Relaxed surfaces of La5Cu3Si3Ga2FBr (R3m)

Miller indices refer to the conventional cell with roughly a = 4.2 Å, c = 66.2 Å. A slab's termination, or an adsorbate's site, needn't be the most stable one. Unless it was free, the lattice is the bulk crystal's, which may come from another functional.

A (0001) slab (1 Br, 3 Cu, 1 F, 2 Ga, 5 La and 3 Si atoms), relaxed in r2SCAN+rVV10 with the first 7 atoms held:
15
Lattice="4.2046 0 0 -2.1023 3.6413 0 0 0 35.2933" pbc="T T F"
La 0 2.428 13.924
Ga 0 0 15.989
Ga 2.102 1.214 16.333
La 0 2.428 18.456
Cu 2.102 1.214 20.464
Si 0 0 20.57
La 0 2.428 22.58
Br 0 0 7.941
La 0 2.428 9.842
Si 2.102 1.214 11.729
Cu 0 0 11.893
Cu 0 0 24.636
Si 2.102 1.214 24.801
La 0 2.428 26.695
F 0 0 27.692

A (10-17) slab (4 Br, 12 Cu, 4 F, 8 Ga, 20 La and 12 Si atoms), relaxed in r2SCAN+rVV10 with the first 29 atoms held:
60
Lattice="4.2046 0 0 -2.1023 23.6788 0 0 0 30.7932" pbc="T T F"
La 2.102 10.418 12.411
Ga 2.102 17.016 12.475
La 0 19.755 12.723
Cu 2.102 2.701 12.777
Si 0 12.596 12.874
Cu 2.102 22.064 13.135
La 0 5.105 13.153
Cu 2.102 13.124 13.971
Si 0 22.599 14.23
La 0 15.524 14.349
La 0 1.232 14.642
Ga 2.102 18.208 14.618
Si 2.102 3.682 15
F 0 6.67 15.152
Br 2.102 9.391 15.406
La 0 11.724 15.81
Ga 0 18.323 15.874
La 2.102 21.061 16.122
Cu 0 4.007 16.176
Si 2.102 13.903 16.273
Cu 0 23.371 16.534
La 2.102 6.411 16.552
Cu 0 14.431 17.37
Si 0 0.226 17.629
La 2.102 16.831 17.748
La 2.102 2.539 18.041
Ga 0 19.515 18.016
Si 0 4.989 18.399
F 2.102 7.977 18.551
Ga 2.102 15.89 7.909
Br 2.102 6.961 8.466
F 0 4.288 8.792
La 0 9.214 8.959
Ga 0 15.669 8.986
La 2.102 18.564 9.473
Si 2.102 11.134 9.578
La 2.102 4.028 9.826
Cu 0 20.81 10.061
Cu 0 11.76 10.57
Si 2.102 21.369 10.809
La 2.102 14.147 10.889
Ga 0 16.913 11.159
La 0 23.655 11.258
Si 0 2.381 11.597
F 2.102 5.451 11.707
Br 0 8.09 11.878
Br 0 10.727 18.931
La 2.102 13.093 19.23
Ga 2.102 19.845 19.403
La 0 22.465 19.512
Cu 2.102 5.182 19.612
Si 0 15.207 19.688
La 0 7.605 19.842
Cu 0 1.074 19.927
Cu 2.102 15.942 20.402
Si 2.102 1.675 20.894
La 0 18.1 20.894
La 0 3.746 21.544
Si 2.102 6.256 21.763
Cu 0 6.55 22.595

A (10-14) slab (3 Br, 9 Cu, 3 F, 6 Ga, 15 La and 9 Si atoms), relaxed in r2SCAN+rVV10 with the first 22 atoms held:
45
Lattice="4.2046 0 0 0 22.629 0 0 0 27.3579" pbc="T T F"
La 2.102 0.777 11.376
Cu 0 16.662 11.615
F 2.102 10.105 11.813
Cu 0 2.998 12.131
La 2.102 18.979 12.349
Cu 2.102 7.318 12.425
Br 0 12.757 12.473
Ga 0 21.592 13.018
La 0 9.638 13.158
La 2.102 15.003 13.222
Si 2.102 3.362 13.294
La 0 5.586 14.048
Si 0 17.087 14.007
Ga 2.102 21.516 14.277
Si 2.102 7.955 14.771
La 0 1.558 14.933
Cu 2.102 17.444 15.172
F 0 10.886 15.369
Cu 2.102 3.779 15.688
La 0 19.76 15.905
Cu 0 8.1 15.981
Br 2.102 13.538 16.029
La 0 0.055 7.958
F 0 9.455 8.707
Cu 2.102 2.091 8.877
Br 2.102 12.169 8.902
Ga 2.102 21.015 9.313
Si 0 2.64 9.69
La 2.102 9.023 9.702
La 0 14.336 9.699
La 2.102 4.795 10.508
Si 2.102 16.17 10.554
Ga 0 20.859 10.614
Si 0 7.161 11.202
La 2.102 10.344 16.597
Si 0 4.275 16.714
Ga 2.102 22.19 16.685
La 0 15.834 16.801
La 2.102 6.241 17.649
Si 2.102 17.814 17.621
Ga 0 22.127 18.016
Si 0 8.71 18.287
Cu 0 18.505 18.377
Cu 2.102 8.861 19.145
La 2.102 20.472 19.365

A (11-26) slab (5 Br, 15 Cu, 5 F, 10 Ga, 25 La and 15 Si atoms), relaxed in r2SCAN+rVV10 with the first 31 atoms held:
75
Lattice="7.2826 0 0 2.4275 22.4984 0 0 0 27.5739" pbc="T T F"
La 6.069 21.315 11.873
Br 7.283 10.473 11.951
Cu 6.069 0.789 12.248
Si 1.214 0.893 12.268
La 2.428 12.471 12.33
La 3.641 2.868 12.644
Si 4.855 14.305 12.679
Cu 7.283 14.402 12.698
Cu 1.214 4.873 13.025
Si 6.069 4.989 13.047
La 2.428 16.47 13.091
La 3.641 6.944 13.419
Ga 7.283 18.498 13.477
Ga 4.855 18.836 13.541
F 1.214 7.675 13.558
La 2.428 20.922 13.938
Br 3.641 10.081 14.016
Cu 2.428 0.396 14.313
Si 4.855 0.5 14.333
La 6.069 12.078 14.396
La 7.283 2.475 14.709
Si 8.496 13.912 14.745
Cu 3.641 14.009 14.763
Cu 4.855 4.48 15.09
Si 2.428 4.596 15.112
La 6.069 16.077 15.156
La 7.283 6.551 15.484
Ga 3.641 18.105 15.542
F 4.855 7.282 15.623
Ga 8.496 18.443 15.607
La 6.069 20.529 16.004
Br 7.468 11.436 7.86
La 2.418 13.421 8.249
Si 4.768 15.092 8.599
Cu 7.084 15.463 8.877
La 2.591 17.358 8.951
Ga 7.253 19.098 9.168
Ga 4.867 19.78 9.334
Br 3.578 11.063 9.804
La 9.607 21.685 9.799
La 6.078 12.876 10.141
Si 5.006 1.38 10.227
Cu 2.693 1.085 10.403
La 7.342 3.255 10.608
Si 8.534 14.778 10.637
Cu 3.636 14.861 10.692
Si 2.299 5.402 10.99
La 6.027 16.909 11.108
Cu 4.604 5.137 11.179
Ga 3.642 18.984 11.378
Ga 8.453 19.22 11.396
La 7.279 7.31 11.547
F 5.165 8.109 12.042
Br 7.419 9.708 16.053
Si 1.15 0.031 16.429
Cu 6.066 0.023 16.352
La 2.409 11.803 16.427
Cu 7.083 13.823 16.649
La 3.619 2.051 16.762
Si 4.767 13.426 16.78
Cu 1.223 4.049 17.09
Si 6.114 4.104 17.131
La 2.58 15.733 17.242
La 3.63 6.171 17.532
F 1.226 7.036 17.708
Ga 7.311 17.573 17.683
Ga 4.881 18.12 17.741
La 2.308 20.074 18.073
Cu 5.109 22.083 18.214
Si 7.43 22.329 18.466
La 7.35 1.669 18.816
F 5.416 7.142 18.791
Cu 4.641 3.718 18.946
Si 2.338 3.929 19.219
La 7.247 5.737 19.303

A (0 1 -1 11) slab (4 Br, 12 Cu, 4 F, 8 Ga, 20 La and 12 Si atoms), relaxed in r2SCAN+rVV10 with the first 26 atoms held:
60
Lattice="4.2046 0 0 2.1023 25.8216 0 0 0 29.3853" pbc="T T F"
La 2.102 3.392 12.215
Cu 4.205 5.702 12.193
Cu 4.205 15.612 12.507
La 2.102 18.051 12.562
Cu 4.205 20.425 12.578
Br 2.102 0.396 13.242
Ga 2.102 10.193 13.488
La 4.205 12.638 13.547
Si 2.102 15.075 13.601
F 4.205 22.867 14.053
Si 4.205 4.362 14.219
La 2.102 6.876 14.32
Ga 4.205 9.271 14.349
Si 4.205 19.271 14.718
La 2.102 21.602 14.708
La 4.205 1.509 15.332
Cu 2.102 3.819 15.309
Cu 2.102 13.729 15.624
La 4.205 16.168 15.679
Cu 2.102 18.542 15.695
Br 2.102 24.335 16.359
Ga 4.205 8.311 16.605
La 2.102 10.756 16.664
Si 4.205 13.192 16.717
F 2.102 20.984 17.17
Si 2.102 2.479 17.336
F 2.102 0.389 8.12
Si 4.205 22.911 8.726
La 2.102 25.239 8.671
La 4.205 19.949 9.528
Cu 2.102 22.198 9.491
Cu 2.102 17.46 9.716
Br 4.205 2.158 10.301
Ga 4.205 12.203 10.402
La 2.102 14.467 10.353
Si 4.205 16.932 10.47
La 4.205 8.684 11.141
F 2.102 24.741 11.063
Ga 2.102 11.263 11.251
Si 2.102 6.471 11.364
Si 2.102 21.073 11.608
La 4.205 23.489 11.646
La 4.205 5.018 17.388
Ga 2.102 7.51 17.566
La 4.205 19.752 17.726
Si 2.102 17.399 17.89
Cu 4.205 2.038 18.417
La 4.205 25.42 18.426
Cu 4.205 16.722 18.503
La 2.102 14.182 18.722
Cu 4.205 11.831 18.782
Si 2.102 11.092 19.64
Ga 2.102 6.272 19.703
Br 4.205 22.373 19.688
La 4.205 8.889 19.861
Si 4.205 0.706 20.363
La 2.102 3.08 20.621
Ga 4.205 5.325 20.551
Cu 2.102 0.009 21.3
La 2.102 23.898 21.607

A (01-18) slab (4 Br, 12 Cu, 4 F, 8 Ga, 20 La and 12 Si atoms), relaxed in r2SCAN+rVV10 with the first 39 atoms held:
60
Lattice="4.2046 0 0 0 24.1409 0 0 0 32.6796" pbc="T T F"
Ga 0 14.381 12.229
Si 2.102 23.542 12.276
Br 0 4.635 13.25
Ga 2.102 13.578 13.202
Cu 0 22.946 13.34
La 0 11.2 13.483
La 2.102 20.589 13.631
Si 2.102 8.693 13.707
Cu 0 18.163 13.89
F 0 1.416 14.487
Cu 0 8.296 14.858
Si 2.102 17.772 15.044
La 2.102 6.008 15.179
La 2.102 0.247 15.299
La 0 15.349 15.306
Ga 2.102 12.917 15.563
Si 0 22.078 15.61
Ga 0 12.113 16.536
Br 2.102 3.17 16.584
Cu 2.102 21.481 16.674
La 2.102 9.735 16.816
Si 0 7.229 17.041
La 0 19.125 16.964
Cu 2.102 16.699 17.224
F 2.102 24.093 17.821
Cu 2.102 6.831 18.192
Si 0 16.308 18.378
La 0 4.543 18.513
La 2.102 13.884 18.639
La 0 22.923 18.633
Ga 0 11.452 18.896
Si 2.102 20.613 18.944
Br 0 1.705 19.917
Ga 2.102 10.649 19.869
Cu 0 20.016 20.007
La 0 8.27 20.15
La 2.102 17.66 20.298
Si 2.102 5.764 20.375
Cu 0 15.234 20.558
F 0 4.052 8.255
La 2.102 3.082 8.838
Si 0 0.803 9.169
Cu 2.102 0.194 10.027
Br 2.102 6.219 10.034
La 0 22.103 10.39
Cu 2.102 19.624 10.891
F 2.102 2.971 11.247
Si 0 19.193 11.695
La 0 7.391 11.942
La 2.102 16.711 11.926
La 0 1.733 12.01
Cu 0 5.462 21.543
Si 2.102 14.644 21.524
La 2.102 3.141 21.846
La 0 12.465 22.022
Ga 2.102 9.894 22.227
Ga 0 9.076 23.215
La 2.102 6.864 23.538
Si 0 4.334 23.671
Cu 2.102 4.099 24.551

A (11-29) slab (6 Br, 18 Cu, 6 F, 12 Ga, 30 La and 18 Si atoms), relaxed in r2SCAN+rVV10 with the first 34 atoms held:
90
Lattice="7.2826 0 0 -1.2138 22.9842 0 0 0 27.5716" pbc="T T F"
F 1.214 3.475 11.538
Cu 1.214 19.141 11.636
Si 3.641 19.243 11.665
La 2.428 12.276 11.863
Br 3.641 5.829 12.21
La 6.069 21.177 12.217
Ga 0 14.261 12.43
Ga 4.855 14.592 12.524
Cu 4.855 0.155 12.777
Si 2.428 0.268 12.809
La 6.069 7.784 12.768
La 2.428 16.634 13.107
Si 1.214 9.58 13.28
Cu 3.641 9.675 13.307
La 0 2.182 13.355
F 4.855 2.898 13.56
Cu 4.855 18.565 13.658
Si 0 18.667 13.687
La 6.069 11.699 13.885
Br 0 5.253 14.231
La 2.428 20.6 14.239
Ga 3.641 13.684 14.451
Ga 1.214 14.016 14.546
La 2.428 7.207 14.789
Cu 0 22.562 14.798
Si 4.855 22.676 14.831
La 6.069 16.057 15.128
Si 4.855 9.003 15.302
Cu 0 9.098 15.329
La 3.641 1.605 15.377
F 1.214 2.321 15.581
Cu 1.214 17.988 15.679
Si 3.641 18.09 15.708
La 2.428 11.122 15.906
La 2.422 13.482 7.943
Br 3.898 7.16 8.246
Ga 0.014 15.521 8.261
Ga 4.839 15.707 8.299
La -1.052 22.269 8.325
La 5.954 9.33 8.705
Si 2.355 1.392 8.806
Cu 4.65 1.286 9.023
La 2.372 17.753 9.026
Si 1.199 10.902 9.268
Cu 3.586 11.044 9.398
La 0.001 3.234 9.543
Si 0.065 19.887 9.65
La 6.086 12.924 9.836
Cu 4.989 19.727 9.772
Br -0.005 6.576 9.937
La 2.412 21.715 10.222
Ga 3.661 14.946 10.41
Ga 1.197 15.186 10.468
La 2.427 8.409 10.615
Si 6.108 0.649 10.726
Cu 1.219 0.62 10.799
La 6.069 17.192 11.029
F 5.795 3.857 11.181
Si 4.859 10.162 11.289
Cu -0.017 10.318 11.306
La 3.649 2.779 11.431
La 6.076 19.957 16.281
Br 3.467 4.724 16.483
Ga 0.03 13.163 16.558
Ga 4.83 13.236 16.58
Cu 3.665 21.93 16.735
La 6.012 6.546 16.842
Si 1.27 21.971 16.79
La 2.394 15.46 16.88
Si 1.201 8.46 17.233
Cu 3.596 8.552 17.294
La 0.007 1.166 17.428
F 4.812 1.831 17.615
Cu 4.892 17.212 17.715
Si -0.015 17.438 17.748
La 5.918 10.692 18.046
La 2.614 19.294 18.305
Br -0.024 4.23 18.404
Cu -0.177 21.483 18.556
Ga 1.253 12.641 18.688
F 1.888 1.801 18.783
Si 4.82 21.606 18.822
Ga 3.678 13.328 18.921
La 2.305 6.393 18.952
Cu -0.288 8.122 18.993
La 3.653 0.355 19.123
Si 4.726 7.875 19.241
La 6.356 14.871 19.29
Cu 1.555 16.718 19.343
Si 3.731 16.001 19.534

A (11-23) slab (5 Br, 15 Cu, 5 F, 10 Ga, 25 La and 15 Si atoms), relaxed in r2SCAN+rVV10 with the first 29 atoms held:
75
Lattice="7.2826 0 0 -1.2138 22.2018 0 0 0 25.8724" pbc="T T F"
Cu 2.428 1.596 11.11
Si 4.855 1.701 11.12
La 0 3.703 11.311
Cu 4.855 5.734 11.504
Si 2.428 5.852 11.515
La 0 7.833 11.703
F 4.855 8.574 11.774
Br 0 11.012 12.006
La 2.428 13.035 12.198
Si 4.855 14.894 12.375
Cu 0 14.992 12.384
La 2.428 17.088 12.584
Ga 0 19.143 12.779
Ga 4.855 19.486 12.812
La 2.428 21.6 13.013
Cu 6.069 1.397 13.203
Si 1.214 1.502 13.213
La 3.641 3.504 13.403
Cu 1.214 5.535 13.597
Si 6.069 5.653 13.608
La 3.641 7.634 13.796
F 1.214 8.375 13.867
Br 3.641 10.812 14.099
La 6.069 12.836 14.291
Si 1.214 14.695 14.468
Cu 3.641 14.793 14.477
La 6.069 16.889 14.677
Ga 3.641 18.944 14.872
Ga 1.214 19.287 14.905
Br 0.253 11.569 7.86
La 2.421 13.655 8.026
Si 4.799 15.294 8.236
La 2.617 17.59 8.371
Ga -0.017 19.304 8.423
Cu -0.169 15.729 8.475
Ga 4.881 20.033 8.535
La 2.343 21.97 8.826
Si 1.368 1.98 9.044
Cu 6.342 1.688 9.258
La 3.7 3.9 9.25
Si 5.945 6.08 9.422
Cu 0.967 5.847 9.637
Br 3.684 11.341 9.737
La 3.643 8.022 9.806
La 6.128 13.254 9.984
Si 1.269 15.183 10.3
Cu 3.65 15.241 10.338
F 1.62 8.933 10.377
La 6.031 17.334 10.579
Ga 3.653 19.431 10.642
Ga 1.184 19.646 10.635
La -1.173 21.76 10.926
La 6.099 21.352 15.095
Cu 2.438 1.202 15.257
Si 4.809 1.219 15.335
La -0.007 3.274 15.493
Cu 4.887 5.299 15.625
Si 2.487 5.346 15.651
La 0.009 7.579 15.886
F 4.813 8.283 15.939
Br -0.074 10.766 16.272
La 2.395 12.724 16.334
Cu -0.215 14.789 16.371
Si 4.746 14.395 16.538
La 2.583 16.731 16.79
F 1.924 8.504 17.048
Cu 6.34 0.932 17.143
Ga 0.031 18.6 17.05
Ga 4.88 19.14 17.061
La 2.328 21.132 17.208
Si 1.378 1.185 17.373
Cu 1.037 5.166 17.488
La 3.719 3.076 17.552
Si 6.032 5.36 17.74
La 3.652 7.122 17.707

A (2 0 -2 11) slab (6 Br, 18 Cu, 6 F, 12 Ga, 30 La and 18 Si atoms), relaxed in r2SCAN+rVV10 with the first 45 atoms held:
90
Lattice="4.2046 0 0 -2.1023 46.1763 0 0 0 29.1506" pbc="T T F"
La 2.102 15.374 12.05
Cu 2.102 40.52 12.063
La 0 10.021 12.399
Si 2.102 31.028 12.394
Ga 2.102 21.95 12.6
La 0 42.886 12.616
Si 0 17.513 12.673
F 0 33.997 12.765
Si 2.102 3.773 13.019
La 0 24.663 13.049
Ga 2.102 45.543 13.082
Br 2.102 36.692 13.219
La 0 6.049 13.599
Cu 2.102 26.936 13.63
Cu 0 31.266 13.59
Cu 2.102 17.958 13.806
La 0 38.989 13.793
Si 2.102 8.467 14.137
La 2.102 33.635 14.142
Ga 0 45.564 14.343
La 0 20.324 14.359
Si 2.102 41.127 14.415
F 0 11.435 14.508
La 0 2.101 14.792
Ga 2.102 22.981 14.824
Si 0 27.388 14.761
Br 2.102 14.13 14.962
Cu 0 8.704 15.333
La 2.102 29.664 15.342
Cu 2.102 4.374 15.373
La 0 16.427 15.536
Cu 0 41.573 15.549
La 2.102 11.074 15.885
Si 0 32.081 15.88
Ga 0 23.003 16.086
La 2.102 43.939 16.102
Si 2.102 18.565 16.158
F 2.102 35.05 16.251
Si 0 4.826 16.504
La 2.102 25.716 16.534
Ga 2.102 0.42 16.567
Br 0 37.745 16.705
La 2.102 7.102 17.085
Cu 0 27.988 17.116
Cu 2.102 32.319 17.076
La 0 0.124 7.997
Cu 2.102 2.215 8.756
Si 0 2.759 9.532
Ga 0 44.752 9.487
F 2.102 33.107 9.72
Br 0 35.828 9.711
La 2.102 23.609 9.758
La 2.102 5.153 10.001
La 2.102 38.052 10.333
Cu 0 25.755 10.455
La 0 32.754 10.747
Si 0 7.184 10.847
Ga 2.102 44.611 10.758
Si 0 39.945 11.044
Br 0 13.352 11.235
Si 2.102 26.372 11.222
Ga 0 22.077 11.276
La 2.102 1.108 11.421
Cu 0 3.461 11.831
Cu 2.102 7.641 11.845
F 2.102 10.868 11.787
La 0 28.596 11.873
Cu 0 19.035 17.279
La 2.102 40.105 17.298
La 0 34.605 17.517
Si 0 9.505 17.604
La 2.102 21.375 17.724
Ga 0 0.359 17.913
F 2.102 12.587 17.97
Si 0 42.159 17.959
Si 2.102 28.563 18.1
Ga 0 23.87 18.423
Br 0 15.19 18.638
Cu 2.102 9.809 18.675
Cu 2.102 42.905 18.664
La 0 30.596 18.879
La 0 11.99 19.104
La 2.102 17.582 19.054
Si 2.102 33.106 19.328
La 0 45 19.415
Si 0 19.62 19.684
Ga 2.102 23.829 19.739
Cu 0 33.323 20.171
Cu 2.102 20.405 20.335
La 0 22.36 21.24

A (2 0 -2 17) slab (7 Br, 21 Cu, 7 F, 14 Ga, 35 La and 21 Si atoms), relaxed in r2SCAN+rVV10 with the first 59 atoms held:
105
Lattice="4.2046 0 0 -2.1023 48.7827 0 0 0 29.7319" pbc="T T F"
Cu 0 0.448 12.013
Si 2.102 20.398 12.077
La 2.102 2.872 12.221
La 0 22.734 12.326
Ga 0 39.868 12.365
La 2.102 42.618 12.421
Cu 0 10.929 12.479
Si 2.102 25.203 12.513
F 0 28.194 12.456
Br 2.102 30.926 12.521
La 2.102 13.35 12.688
Cu 0 44.95 12.672
Ga 0 16.046 12.769
La 0 33.282 12.761
Si 2.102 35.487 13.071
Cu 0 25.609 13.663
Si 2.102 45.56 13.727
La 2.102 28.033 13.871
Ga 2.102 16.247 14.015
La 0 47.895 13.976
F 2.102 4.573 14.106
La 0 18.997 14.071
Cu 0 36.09 14.129
Si 0 1.582 14.163
Br 0 7.305 14.17
Cu 2.102 21.329 14.322
La 2.102 38.511 14.338
La 2.102 9.661 14.41
Ga 0 41.207 14.419
Si 0 11.866 14.72
Cu 2.102 1.988 15.313
Si 0 21.938 15.377
La 0 4.412 15.521
La 2.102 24.274 15.626
Ga 2.102 41.409 15.664
La 0 44.158 15.721
Cu 2.102 12.469 15.778
Si 0 26.743 15.813
F 2.102 29.734 15.756
Br 0 32.467 15.82
La 0 14.89 15.988
Cu 2.102 46.49 15.971
Ga 2.102 17.586 16.069
La 2.102 34.822 16.06
Si 0 37.027 16.37
Cu 2.102 27.149 16.963
Si 0 47.1 17.026
La 0 29.573 17.171
La 0 0.653 17.276
Ga 0 17.787 17.314
F 0 6.113 17.406
La 2.102 20.537 17.37
Cu 2.102 37.63 17.428
Si 2.102 3.122 17.462
Br 2.102 8.845 17.47
Cu 0 22.869 17.621
La 0 40.051 17.638
La 0 11.201 17.71
Ga 2.102 42.747 17.719
Ga 0 38.421 7.885
Ga 2.102 38.272 8.975
Br 0 29.528 9.161
La 0 41.198 9.267
La 2.102 31.811 9.462
Ga 2.102 14.693 9.559
F 2.102 26.856 9.566
Cu 2.102 43.534 9.671
Si 0 33.779 9.888
Si 0 44.037 10.438
Br 2.102 6.061 10.637
Ga 0 14.724 10.638
La 0 26.676 10.63
La 2.102 46.523 10.584
Cu 2.102 34.484 10.832
La 2.102 17.538 10.897
La 0 36.896 10.989
La 0 8.212 11.084
Ga 2.102 39.671 11.054
Si 0 48.633 11.085
Cu 0 19.813 11.329
F 0 3.618 11.496
Si 2.102 10.219 11.559
Si 2.102 13.356 18.049
Si 2.102 23.565 18.528
Cu 0 3.397 18.668
La 2.102 5.823 18.713
Cu 0 14.137 18.695
La 0 25.705 18.959
F 0 31.353 19.031
La 2.102 45.801 19.003
La 2.102 16.31 19.065
Si 2.102 28.235 19.084
Ga 0 43.155 19.084
Br 2.102 34.006 19.284
Cu 0 48.102 19.265
La 0 36.415 19.361
Si 2.102 38.553 19.691
Cu 0 28.669 20.074
La 2.102 30.911 20.219
Si 2.102 48.767 20.188
Cu 0 39.335 20.349
La 2.102 2.099 20.697
Si 0 4.618 20.734
La 2.102 41.528 20.691
Cu 2.102 4.978 21.544
